Relaxed structures from a DFT study of C on As's site at the perfect screw dislocation in GaAs (F-43m)

They can include metastable forms and reference structures, such as a clean host or a free molecule. Learned potentials proposed many of the starting structures, and made any amorphous part.

The defect in the dipole's cell (As287CGa288, charge +1), relaxed in r2SCAN:
576
Lattice="21.2493 -19.6576 2.0034 20.655 19.6576 -2.0062 0 0 16.0337" pbc="T T T"
Ga 30.112 10.226 -0.974
As 13.839 9.353 -0.75
As 27.779 9.462 -0.76
Ga 13.834 6.898 -0.678
As 25.472 6.179 -0.568
Ga 16.145 10.207 -0.61
Ga 23.124 10.261 -0.575
As 16.136 12.67 -0.585
Ga 25.428 13.558 -0.6
As 18.508 6.13 -0.508
Ga 20.821 6.967 -0.491
As 20.808 9.424 -0.536
As 23.112 12.72 -0.514
Ga 18.453 13.483 -0.483
Ga 18.539 3.675 -0.359
As 18.436 15.935 -0.329
Ga 20.73 16.788 -0.304
As 20.622 19.238 -0.058
Ga 40.659 0.395 -0.012
Ga 5.776 0.483 0.109
Ga 30.063 0.555 0.292
As 25.709 -3.652 0.389
Ga 14.119 -2.954 0.387
As 5.68 2.924 0.385
Ga 35.943 3.585 0.414
Ga 28.029 -2.811 0.477
As 33.698 2.603 0.569
Ga 7.995 3.699 0.621
As 11.85 -3.881 0.695
As 8.003 6.165 0.735
As 30.406 -6.942 0.839
Ga 11.811 -6.298 0.775
Ga 31.3 6.947 0.905
As 10.332 9.404 0.984
As 31.295 9.407 0.983
As 9.46 -6.973 1.117
Ga 10.324 6.944 1.064
Ga 32.713 -6.132 1.2
As 28.95 6.248 1.213
Ga 12.663 10.179 1.21
As 32.709 -3.653 1.285
As 12.722 2.789 1.331
Ga 28.972 3.824 1.29
Ga 26.619 10.278 1.287
As 15.013 6.097 1.372
Ga 24.307 6.996 1.444
As 17.315 9.394 1.414
As 24.297 9.454 1.414
As 26.614 12.742 1.358
Ga 14.978 13.454 1.427
Ga 7.037 -2.768 1.524
Ga 15.026 3.638 1.522
As 21.993 6.158 1.521
Ga 17.325 6.935 1.47
Ga 19.632 10.221 1.468
As 19.619 12.677 1.517
Ga 21.928 13.517 1.512
As 4.735 -3.638 1.579
Ga 35.052 -2.919 1.584
As 26.678 2.905 1.577
As 10.707 -0.565 1.663
As 19.713 2.857 1.682
Ga 22.018 3.701 1.666
As 21.895 15.972 1.673
As 34.898 -0.478 1.816
Ga 12.941 0.372 1.921
Ga 26.636 0.435 1.896
As 17.505 -0.448 2.027
As 24.361 -0.393 1.982
Ga 2.251 0.436 1.989
Ga 19.8 0.407 1.974
Ga 37.217 0.351 1.983
As 6.949 -0.331 2.092
As 19.986 -16.814 2.292
Ga 22.288 -15.96 2.304
As 22.202 -3.687 2.291
Ga 17.571 -2.902 2.281
Ga 24.507 -2.837 2.329
As 22.274 -13.504 2.448
As 19.924 -6.988 2.448
As 15.269 -3.749 2.408
As 37.159 2.801 2.375
Ga 4.521 3.73 2.405
Ga 17.615 -12.757 2.494
Ga 24.585 -12.663 2.519
As 17.619 -10.293 2.549
Ga 19.93 -9.449 2.497
Ga 15.28 -6.206 2.545
Ga 22.234 -6.144 2.451
As 15.306 -13.601 2.598
As 24.589 -10.203 2.551
As 26.911 -6.903 2.608
As 29.274 -3.627 2.612
Ga 10.608 -2.913 2.615
Ga 26.903 -9.359 2.682
As 9.169 3.015 2.723
Ga 32.517 3.595 2.683
Ga 12.969 -9.479 2.763
As 12.969 -7.028 2.776
Ga 29.243 -6.095 2.787
As 32.485 6.074 2.828
Ga 30.053 0.602 2.895
Ga 30.117 10.244 3.038
Ga 9.065 0.61 3.068
As 11.518 6.111 3.136
As 33.917 -7.029 3.198
Ga 8.289 -6.102 3.186
As 30.154 3.004 3.245
Ga 11.517 3.644 3.232
Ga 13.836 6.922 3.336
Ga 27.791 7.006 3.271
As 13.828 9.382 3.266
As 27.786 9.463 3.265
As 8.31 -3.629 3.36
Ga 31.579 -2.916 3.352
As 25.473 6.186 3.443
Ga 16.148 10.195 3.41
Ga 23.119 10.254 3.434
As 16.14 12.649 3.447
Ga 25.423 13.55 3.402
As 18.499 6.124 3.5
Ga 20.814 6.959 3.515
As 20.804 9.417 3.471
As 23.108 12.712 3.492
Ga 18.451 13.484 3.531
As 36.221 -3.753 3.577
Ga 3.538 -2.831 3.641
As 16.216 2.816 3.586
Ga 25.5 3.729 3.565
Ga 38.519 -2.906 3.693
As 23.193 2.89 3.688
Ga 18.526 3.665 3.651
As 18.424 15.94 3.685
Ga 20.722 16.791 3.712
As 38.45 -0.454 3.942
As 27.93 -0.334 3.881
As 3.368 -0.391 3.98
As 20.97 -0.419 4
Ga 16.263 0.375 3.972
Ga 23.252 0.439 3.97
Ga 33.907 0.36 4.007
Ga 40.737 0.398 3.993
As 20.629 19.241 3.992
As 13.935 -0.478 4.072
Ga 5.638 0.44 4.069
As 23.467 -16.772 4.285
Ga 18.806 -16.009 4.326
As 18.74 -3.723 4.298
Ga 21.041 -2.871 4.268
As 31.678 -0.575 4.308
Ga 18.762 -6.181 4.447
As 25.7 -3.635 4.394
Ga 14.075 -2.925 4.394
As 5.7 2.909 4.394
Ga 35.988 3.619 4.444
As 18.796 -13.548 4.479
As 25.754 -13.473 4.53
Ga 21.105 -12.702 4.461
As 21.104 -10.241 4.504
Ga 23.417 -9.399 4.54
As 16.454 -7.022 4.534
As 23.413 -6.938 4.48
Ga 28.006 -2.769 4.454
Ga 14.145 -12.773 4.64
Ga 16.456 -9.482 4.569
Ga 25.729 -6.096 4.569
As 33.686 2.771 4.626
Ga 28.068 -12.651 4.701
As 14.147 -10.317 4.717
As 28.073 -10.199 4.708
As 11.742 -3.661 4.681
Ga 7.988 3.836 4.681
Ga 11.759 -6.148 4.777
As 7.982 6.258 4.758
Ga 30.399 -9.419 4.938
As 30.412 -6.966 4.853
Ga 31.296 6.921 4.898
As 10.336 9.417 4.994
As 31.293 9.387 4.982
As 9.451 -6.948 5.135
Ga 10.328 6.959 5.071
Ga 32.765 -6.296 5.2
As 28.97 6.155 5.233
As 32.808 -3.884 5.28
Ga 28.978 3.687 5.343
Ga 12.662 10.189 5.254
Ga 26.607 10.287 5.293
As 12.716 2.738 5.371
As 15.008 6.079 5.379
As 17.315 9.388 5.433
As 24.293 9.449 5.423
As 26.598 12.741 5.369
Ga 7.054 -2.81 5.5
Ga 15.023 3.613 5.539
As 21.988 6.159 5.528
Ga 17.321 6.926 5.485
Ga 24.302 6.99 5.455
Ga 19.633 10.219 5.477
As 19.624 12.676 5.526
Ga 14.979 13.453 5.453
Ga 21.935 13.521 5.521
As 4.74 -3.653 5.58
Ga 35.077 -2.955 5.597
As 26.656 2.92 5.586
Ga 9.026 0.557 5.676
As 19.712 2.856 5.686
Ga 22.018 3.703 5.67
As 21.904 15.978 5.68
As 35.134 -0.505 5.923
Ga 26.761 0.479 5.866
As 17.502 -0.457 5.974
As 6.815 -0.388 6.024
As 24.451 -0.377 5.989
Ga 2.266 0.438 6.046
Ga 19.786 0.404 5.951
Ga 37.375 0.369 6.011
Ga 12.843 0.332 6.137
As 20 -16.81 6.296
Ga 22.299 -15.961 6.309
As 22.215 -3.677 6.307
Ga 17.561 -2.908 6.274
Ga 24.521 -2.823 6.347
As 15.261 -3.759 6.388
As 37.194 2.805 6.389
Ga 4.522 3.732 6.389
As 22.283 -13.504 6.455
Ga 17.626 -12.739 6.506
Ga 24.593 -12.662 6.529
Ga 19.936 -9.439 6.51
As 19.93 -6.979 6.462
Ga 15.276 -6.216 6.54
Ga 22.242 -6.136 6.464
As 15.317 -13.577 6.614
As 17.624 -10.279 6.563
As 24.588 -10.205 6.559
As 26.902 -6.924 6.611
As 29.232 -3.65 6.591
Ga 12.963 -9.488 6.736
Ga 26.906 -9.382 6.685
As 12.96 -7.03 6.724
As 9.161 2.873 6.656
Ga 29.223 -6.107 6.785
Ga 10.606 -3.013 6.827
Ga 32.447 3.625 6.774
As 31.668 -0.597 6.908
As 32.467 6.092 6.85
Ga 30.115 10.219 7.045
As 10.687 -0.587 7.085
As 11.502 6.107 7.14
Ga 8.268 -6.111 7.208
Ga 31.575 -3.019 7.172
Ga 11.471 3.644 7.207
Ga 27.784 7.014 7.246
As 33.912 -7.019 7.271
As 30.135 2.86 7.333
Ga 13.834 6.897 7.342
As 13.839 9.351 7.273
As 27.779 9.462 7.256
As 8.268 -3.651 7.401
As 25.473 6.179 7.45
Ga 16.146 10.203 7.427
Ga 23.124 10.26 7.443
Ga 25.428 13.558 7.418
As 18.509 6.129 7.511
Ga 20.821 6.966 7.527
As 20.808 9.423 7.482
As 16.137 12.664 7.476
As 23.112 12.719 7.504
Ga 18.452 13.48 7.539
As 36.212 -3.756 7.615
Ga 3.551 -2.824 7.646
As 16.24 2.82 7.602
Ga 25.497 3.723 7.602
Ga 38.51 -2.91 7.716
As 23.186 2.89 7.695
Ga 18.54 3.674 7.659
As 18.429 15.931 7.694
Ga 20.722 16.787 7.719
Ga 33.822 0.309 7.894
Ga 23.244 0.437 7.949
As 38.443 -0.463 8.017
As 3.464 -0.38 8.01
As 20.943 -0.414 7.995
As 27.804 -0.389 7.968
Ga 16.426 0.382 7.974
Ga 40.719 0.397 8.039
As 20.619 19.234 8.009
As 14.184 -0.502 8.059
Ga 5.771 0.484 8.131
As 23.466 -16.767 8.301
Ga 18.832 -15.995 8.337
As 18.725 -3.716 8.303
Ga 21.028 -2.866 8.272
Ga 30.019 0.547 8.324
As 25.709 -3.651 8.407
Ga 14.119 -2.955 8.403
As 5.679 2.926 8.404
As 18.807 -13.54 8.487
As 25.76 -13.469 8.543
Ga 21.114 -12.697 8.467
As 21.109 -10.24 8.513
Ga 23.421 -9.4 8.55
As 16.441 -7.014 8.544
As 23.415 -6.943 8.49
Ga 18.752 -6.176 8.455
Ga 28.028 -2.81 8.498
Ga 35.985 3.595 8.453
Ga 16.447 -9.475 8.58
Ga 25.73 -6.106 8.578
As 33.681 2.719 8.619
Ga 7.994 3.702 8.639
Ga 14.136 -12.758 8.655
Ga 28.067 -12.626 8.745
As 14.127 -10.291 8.726
As 28.076 -10.176 8.734
As 11.85 -3.882 8.712
Ga 11.811 -6.3 8.792
As 8.004 6.169 8.753
Ga 30.409 -9.401 8.95
As 30.408 -6.939 8.857
Ga 31.304 6.93 8.932
As 10.335 9.412 9.001
As 31.298 9.395 9.003
As 9.461 -6.978 9.135
Ga 10.324 6.95 9.082
Ga 32.716 -6.131 9.219
As 28.95 6.247 9.232
Ga 12.664 10.191 9.23
As 32.711 -3.652 9.317
As 12.722 2.788 9.349
Ga 28.971 3.825 9.309
Ga 26.62 10.276 9.304
As 15.014 6.096 9.391
As 17.319 9.389 9.441
As 24.298 9.453 9.431
As 26.615 12.74 9.374
Ga 7.036 -2.767 9.542
Ga 15.026 3.637 9.539
As 21.994 6.157 9.538
Ga 17.327 6.93 9.491
Ga 24.309 6.995 9.462
Ga 19.633 10.222 9.487
As 19.62 12.677 9.539
Ga 14.962 13.514 9.473
Ga 21.929 13.516 9.531
As 4.735 -3.638 9.597
Ga 35.053 -2.914 9.624
As 26.678 2.903 9.597
As 10.707 -0.566 9.68
As 19.714 2.855 9.699
Ga 22.02 3.7 9.685
As 21.892 15.969 9.693
Ga 12.941 0.372 9.938
Ga 26.637 0.434 9.928
As 34.886 -0.489 9.994
As 17.505 -0.449 10.044
As 24.362 -0.392 10.006
Ga 37.206 0.348 10.028
Ga 2.248 0.436 10.029
Ga 19.801 0.405 9.992
As 6.949 -0.331 10.111
As 20.001 -16.808 10.314
Ga 22.3 -15.954 10.325
As 22.203 -3.686 10.309
Ga 17.57 -2.903 10.298
Ga 24.507 -2.836 10.348
As 15.269 -3.75 10.425
As 37.161 2.799 10.416
Ga 4.522 3.734 10.426
As 22.282 -13.498 10.467
Ga 17.623 -12.749 10.514
Ga 24.592 -12.658 10.538
Ga 19.932 -9.446 10.516
As 19.924 -6.986 10.466
Ga 22.234 -6.142 10.469
As 15.311 -13.594 10.614
As 17.62 -10.287 10.567
As 24.594 -10.198 10.569
As 26.918 -6.897 10.625
Ga 15.279 -6.208 10.563
As 29.286 -3.617 10.629
Ga 10.608 -2.914 10.632
Ga 26.908 -9.353 10.701
As 9.169 3.017 10.74
Ga 12.969 -9.484 10.78
As 12.969 -7.031 10.793
Ga 29.25 -6.083 10.806
Ga 32.51 3.578 10.781
Ga 30.087 0.598 10.927
As 32.492 6.06 10.864
Ga 9.067 0.611 11.084
Ga 30.119 10.239 11.056
As 33.92 -7.015 11.219
Ga 8.29 -6.105 11.202
Ga 11.518 3.646 11.248
As 11.518 6.115 11.153
As 30.144 3.003 11.269
Ga 27.792 7.004 11.291
As 13.828 9.387 11.282
As 27.787 9.461 11.282
As 8.311 -3.631 11.376
Ga 31.592 -2.903 11.396
Ga 13.836 6.926 11.352
Ga 16.145 10.206 11.426
Ga 25.425 13.548 11.418
As 18.501 6.119 11.518
As 25.474 6.185 11.461
Ga 20.815 6.959 11.532
As 20.806 9.416 11.488
Ga 23.121 10.253 11.451
As 16.138 12.664 11.463
As 23.11 12.71 11.508
Ga 18.449 13.498 11.548
As 16.217 2.814 11.603
Ga 25.503 3.729 11.585
As 36.175 -3.682 11.665
Ga 38.488 -2.899 11.701
Ga 3.536 -2.833 11.66
As 23.195 2.89 11.707
Ga 18.528 3.661 11.668
As 18.409 15.95 11.699
Ga 20.708 16.788 11.728
As 27.954 -0.336 11.902
As 38.365 -0.465 12.019
As 3.374 -0.393 12.007
As 20.97 -0.418 12.019
Ga 16.263 0.374 11.988
Ga 23.252 0.439 11.992
Ga 40.665 0.389 12.044
As 20.616 19.237 12.007
As 13.934 -0.479 12.089
Ga 5.642 0.441 12.09
As 23.467 -16.77 12.31
Ga 18.807 -16.009 12.347
As 18.74 -3.723 12.315
Ga 21.041 -2.871 12.286
As 31.75 -0.562 12.33
As 25.703 -3.634 12.41
Ga 14.076 -2.926 12.411
Ga 34.088 0.239 12.351
As 5.701 2.911 12.413
As 18.797 -13.548 12.498
As 25.758 -13.468 12.549
Ga 21.106 -12.701 12.479
As 21.105 -10.241 12.522
As 23.414 -6.937 12.496
Ga 18.762 -6.181 12.465
Ga 28.011 -2.773 12.471
Ga 35.976 3.623 12.495
Ga 16.457 -9.482 12.589
Ga 23.418 -9.398 12.557
As 16.454 -7.023 12.552
Ga 25.731 -6.095 12.585
Ga 14.148 -12.775 12.664
Ga 28.073 -12.641 12.719
As 14.147 -10.319 12.735
As 28.084 -10.185 12.726
As 11.742 -3.663 12.698
As 33.702 2.719 12.695
Ga 7.989 3.839 12.697
Ga 11.759 -6.15 12.793
As 7.984 6.262 12.775
As 30.436 -6.933 12.87
Ga 31.3 6.92 12.926
Ga 30.412 -9.393 12.954
As 10.339 9.425 13.009
As 31.293 9.386 13.002
Ga 10.329 6.966 13.087
As 9.452 -6.951 13.151
Ga 32.794 -6.228 13.217
As 32.896 -3.806 13.296
As 28.972 6.153 13.253
Ga 12.663 10.202 13.266
Ga 26.607 10.287 13.31
As 12.716 2.738 13.386
Ga 28.981 3.686 13.373
As 15.009 6.079 13.394
As 17.318 9.386 13.441
As 24.293 9.449 13.44
As 26.599 12.74 13.386
Ga 14.96 13.512 13.439
Ga 7.056 -2.81 13.515
As 21.988 6.159 13.545
Ga 17.322 6.925 13.498
Ga 24.302 6.991 13.472
Ga 19.633 10.221 13.491
As 19.625 12.68 13.539
Ga 21.936 13.52 13.536
As 4.742 -3.655 13.596
As 26.659 2.917 13.606
Ga 15.024 3.613 13.555
Ga 35.093 -2.544 13.666
Ga 9.032 0.559 13.691
As 19.712 2.855 13.703
Ga 22.018 3.704 13.687
As 21.904 15.977 13.691
C 35.112 -0.508 13.915
Ga 26.776 0.475 13.887
As 17.501 -0.457 13.991
As 6.823 -0.388 14.04
As 24.46 -0.377 14.008
Ga 36.978 0.212 14.022
Ga 19.784 0.403 13.968
Ga 2.255 0.437 14.062
Ga 12.845 0.332 14.153
As 19.983 -16.819 14.321
Ga 22.285 -15.969 14.33
As 22.217 -3.677 14.324
Ga 17.561 -2.908 14.292
As 15.261 -3.759 14.405
Ga 24.523 -2.823 14.363
As 37.135 2.713 14.416
Ga 4.519 3.729 14.406
As 22.276 -13.51 14.474
Ga 17.626 -12.743 14.528
Ga 24.587 -12.665 14.547
Ga 19.935 -9.441 14.528
As 19.93 -6.98 14.479
Ga 22.242 -6.137 14.481
As 15.317 -13.575 14.637
As 17.625 -10.282 14.582
As 24.586 -10.209 14.575
As 26.903 -6.926 14.626
Ga 15.276 -6.216 14.557
As 29.23 -3.655 14.606
Ga 26.905 -9.384 14.702
As 12.959 -7.03 14.741
As 9.163 2.874 14.671
Ga 12.963 -9.488 14.754
Ga 29.223 -6.108 14.8
Ga 10.607 -3.014 14.844
Ga 32.486 3.62 14.812
As 31.7 -0.602 14.882
As 32.471 6.09 14.876
As 10.689 -0.587 15.101
Ga 8.269 -6.11 15.223
Ga 31.575 -3.02 15.155
Ga 11.473 3.646 15.222
As 11.503 6.109 15.154
As 33.911 -7.003 15.282
Ga 27.783 7.014 15.264
As 8.268 -3.651 15.416
As 30.155 2.871 15.355
Ga 34.033 0.112 15.548
As 36.193 -3.682 15.584
As 16.24 2.82 15.619
Ga 25.496 3.722 15.618
Ga 38.499 -2.892 15.742
Ga 3.552 -2.826 15.659
As 23.185 2.89 15.711
As 3.472 -0.381 16.016
As 20.942 -0.414 16.011
As 27.835 -0.386 15.983
As 38.365 -0.449 15.966
Ga 16.425 0.383 15.991
Ga 23.243 0.437 15.962
As 14.184 -0.501 16.076
As 23.462 -16.769 16.318
As 18.726 -3.716 16.32
Ga 21.029 -2.866 16.289
Ga 18.772 -16.05 16.355
As 18.785 -13.578 16.505
Ga 21.094 -12.719 16.484
As 21.1 -10.255 16.529
As 23.412 -6.948 16.506
Ga 18.753 -6.176 16.472
As 25.758 -13.471 16.559
Ga 16.447 -9.475 16.598
Ga 23.414 -9.409 16.566
As 16.442 -7.014 16.561
Ga 25.728 -6.109 16.593
Ga 14.134 -12.752 16.678
As 14.128 -10.287 16.744
Ga 28.065 -12.628 16.762
As 28.075 -10.179 16.75
Ga 30.408 -9.404 16.967
